Relaxed point defects in GeSiTe3 (P-31m)

Each is one defect in a periodic cell, named by the atoms that it adds and removes. Nearby atoms may have rearranged, and its site needn't be the most stable one. Unless it was free, the lattice is the bulk crystal's, which may come from another functional.

One Ge vacancy (Ge11Si12Te36), relaxed in r2SCAN+rVV10:
59
Lattice="-10.3205 -5.9586 0 10.3205 -5.9586 0 0 0 14.1476" pbc="T T T"
Ge -3.259 -9.827 0
Ge 3.259 -9.827 0
Ge 0 -4.181 0
Ge 3.44 -1.986 0.002
Si 3.5 -5.979 1.158
Si -3.452 -5.897 1.158
Si -0.047 -0.041 1.158
Te -4.588 -8.033 1.846
Te -7.95 -5.915 1.846
Te 5.919 -5.899 1.84
Te 2.217 -3.927 1.846
Te -4.731 -3.841 1.84
Te -1.188 -2.177 1.84
Te -1.143 -9.842 1.874
Te 2.215 -7.986 1.874
Te -1.071 -6.006 1.874
Te 1.192 -9.834 5.183
Te -2.233 -8.033 5.183
Te 4.658 -8.034 5.197
Te -5.837 -5.962 5.184
Te 1.04 -5.967 5.183
Te 7.914 -5.976 5.197
Te -2.251 -3.866 5.197
Te 4.635 -3.881 5.184
Te 1.202 -2.074 5.184
Si -3.438 -5.958 5.918
Si 3.439 -5.961 5.918
Si 10.319 -5.957 5.918
Ge 0 -7.945 7.074
Ge -6.88 -3.973 7.074
Ge 0 -3.972 7.074
Ge 6.88 -3.973 7.074
Ge -3.44 -1.986 7.078
Ge 3.44 -1.986 7.07
Si -10.319 -5.957 8.23
Si -3.439 -5.961 8.23
Si 3.438 -5.958 8.23
Te -1.192 -9.834 8.964
Te -4.658 -8.034 8.95
Te 2.233 -8.033 8.964
Te -7.914 -5.976 8.95
Te -1.04 -5.967 8.964
Te 5.837 -5.962 8.964
Te -4.635 -3.881 8.964
Te 2.251 -3.866 8.95
Te -1.202 -2.074 8.964
Te 1.143 -9.842 12.274
Te -2.215 -7.986 12.274
Te 4.588 -8.033 12.301
Te 1.071 -6.006 12.274
Te -5.919 -5.899 12.308
Te 7.95 -5.915 12.301
Te -2.217 -3.927 12.301
Te 4.731 -3.841 12.308
Te 1.188 -2.177 12.308
Si -3.5 -5.979 12.99
Si 3.452 -5.897 12.99
Si 0.047 -0.041 12.99
Ge -3.44 -1.986 14.146
